Relaxed structures from a DFT study of rutile TiO2 with 2 Ga for Ti and 1 O vacancy in 8 formula units; lowest arrangement found, (110) film at -2% biaxial strain

They can include metastable forms, forms that only their symmetry keeps from distorting, and reference structures, such as a clean host or a free molecule. Many lattices were held, and may come from another functional. Learned potentials proposed many of the starting structures, and made any amorphous part.

A crystal, started in the rutile structure (Ga2Ti6O15), relaxed in PBEsol while clamped as a (110) film:
{"group": "Cm", "cell": {"a": 13.407, "b": 6.26, "c": 6.715, "beta": 119.78}, "sites": [["Ga", "2a", 0.3601, 0.5, 0.3319], ["Ga", "2a", 0.4971, 0.5, 0.0579], ["O", "2a", 0.0004, 0, 0.3383], ["O", "2a", 0.239, 0.5, 0.029], ["O", "2a", 0.2469, 0.5, 0.4404], ["O", "2a", 0.2486, 0, 0.9404], ["O", "2a", 0.2531, 0, 0.5479], ["O", "2a", 0.498, 0, 0.8047], ["O", "2a", 0.4995, 0, 0.2003], ["O", "4b", 0.1204, 0.1936, 0.1204], ["O", "4b", 0.1219, 0.3007, 0.6295], ["O", "4b", 0.3729, 0.199, 0.3797], ["O", "4b", 0.3748, 0.3052, 0.8742], ["Ti", "2a", 0.1282, 0.5, 0.1144], ["Ti", "2a", 0.1433, 0, 0.611], ["Ti", "2a", 0.2465, 0, 0.2199], ["Ti", "2a", 0.2496, 0.5, 0.7207], ["Ti", "2a", 0.387, 0, 0.905], ["Ti", "2a", 0.4968, 0, 0.5148]]}

A crystal, started in the rutile structure (Ga2Ti6O15), relaxed in r2SCAN+rVV10 while clamped as a (110) film:
{"group": "Cm", "cell": {"a": 13.407, "b": 6.247, "c": 6.677, "beta": 119.59}, "sites": [["Ga", "2a", 0.3607, 0.5, 0.3354], ["Ga", "2a", 0.4971, 0.5, 0.0567], ["O", "2a", 0.2408, 0.5, 0.0317], ["O", "2a", 0.2465, 0.5, 0.4404], ["O", "2a", 0.2493, 0, 0.9421], ["O", "2a", 0.2527, 0, 0.5485], ["O", "2a", 0.4982, 0, 0.8041], ["O", "2a", 0.4992, 0, 0.2008], ["O", "2a", 0.4998, 0.5, 0.3374], ["O", "4b", 0.1199, 0.1935, 0.1196], ["O", "4b", 0.122, 0.3004, 0.6305], ["O", "4b", 0.3729, 0.1996, 0.3807], ["O", "4b", 0.3757, 0.3054, 0.8736], ["Ti", "2a", 0.1278, 0.5, 0.1116], ["Ti", "2a", 0.1422, 0, 0.6113], ["Ti", "2a", 0.2462, 0, 0.222], ["Ti", "2a", 0.25, 0.5, 0.7227], ["Ti", "2a", 0.3863, 0, 0.9021], ["Ti", "2a", 0.4964, 0, 0.5087]]}

A crystal, started in the rutile structure (Ga2Ti6O15), relaxed in LDA while clamped as a (110) film:
{"group": "Cm", "cell": {"a": 13.294, "b": 6.204, "c": 6.632, "beta": 119.69}, "sites": [["Ga", "2a", 0.3598, 0.5, 0.3336], ["Ga", "2a", 0.4971, 0.5, 0.0578], ["O", "2a", 0.2397, 0.5, 0.0284], ["O", "2a", 0.2465, 0.5, 0.4404], ["O", "2a", 0.2489, 0, 0.9409], ["O", "2a", 0.2541, 0, 0.5488], ["O", "2a", 0.4981, 0, 0.8035], ["O", "2a", 0.4997, 0, 0.2019], ["O", "2a", 0.4999, 0.5, 0.3386], ["O", "4b", 0.12, 0.1938, 0.1211], ["O", "4b", 0.1219, 0.3002, 0.6302], ["O", "4b", 0.3726, 0.1996, 0.3801], ["O", "4b", 0.3753, 0.3051, 0.8747], ["Ti", "2a", 0.1278, 0.5, 0.113], ["Ti", "2a", 0.1432, 0, 0.6119], ["Ti", "2a", 0.2465, 0, 0.2218], ["Ti", "2a", 0.2496, 0.5, 0.7232], ["Ti", "2a", 0.3867, 0, 0.9008], ["Ti", "2a", 0.4967, 0, 0.5073]]}
